Relaxed structures: Na3I2Br

Films of Na3I2Br with (11-20) faces were cut to different thicknesses. Each has the bulk's composition, and bare surfaces. Indices refer to the conventional cell of the ordered crystal (P-6m2). The in-plane lattice was held at the bulk's, and all atoms relaxed.

The (11-20) surface of Na3I2Br (P-6m2), 4.3 Å film, relaxed in PBEsol:
12
Lattice="11.4615 0 0 0 7.4858 0 0 0 15.1611" pbc="T T F"
I 3.696 0.728 6.219
I 7.765 0.728 6.219
Br 0 4.47 6.449
Na 1.773 2.599 7.581
Na 5.731 2.6 7.58
Na 9.688 2.599 7.581
Na 1.773 6.342 7.58
Na 5.731 6.343 7.581
Na 9.688 6.342 7.58
Br 0 0.727 8.712
I 3.696 4.471 8.942
I 7.765 4.471 8.942

The (11-20) surface of Na3I2Br (P-6m2), 6.5 Å film, relaxed in PBEsol:
18
Lattice="11.4615 0 0 0 7.4858 0 0 0 17.3223" pbc="T T F"
I 3.575 1.105 6.405
I 7.886 1.105 6.405
Br 0 4.042 6.642
Na 5.731 6.504 6.722
Na 1.777 6.204 6.821
Na 9.685 6.204 6.821
Br 0 0.134 8.661
Na 5.731 2.19 8.661
Na 1.726 2.527 8.661
Na 9.736 2.527 8.661
I 3.816 4.833 8.661
I 7.646 4.833 8.661
Na 1.777 6.204 10.501
Na 9.685 6.204 10.501
Na 5.731 6.504 10.6
Br 0 4.042 10.68
I 3.575 1.105 10.918
I 7.886 1.105 10.918

The (11-20) surface of Na3I2Br (P-6m2), 8.6 Å film, relaxed in PBEsol:
24
Lattice="11.4615 0 0 0 7.4858 0 0 0 19.4834" pbc="T T F"
I 3.581 1.074 6.286
I 7.881 1.074 6.286
Br 0 4.069 6.624
Na 1.769 6.237 6.997
Na 9.693 6.237 6.997
Na 5.731 6.52 7.019
Na 5.731 2.379 8.255
Na 1.744 2.497 8.393
Na 9.717 2.497 8.393
Br 0 0.134 8.809
I 3.759 4.851 8.808
I 7.703 4.851 8.808
I 3.759 1.108 10.676
I 7.703 1.108 10.676
Br 0 3.877 10.675
Na 1.744 6.24 11.09
Na 9.717 6.24 11.09
Na 5.731 6.122 11.229
Na 1.769 2.494 12.487
Na 9.693 2.494 12.487
Na 5.731 2.777 12.464
Br 0 0.326 12.859
I 3.581 4.817 13.198
I 7.881 4.817 13.198
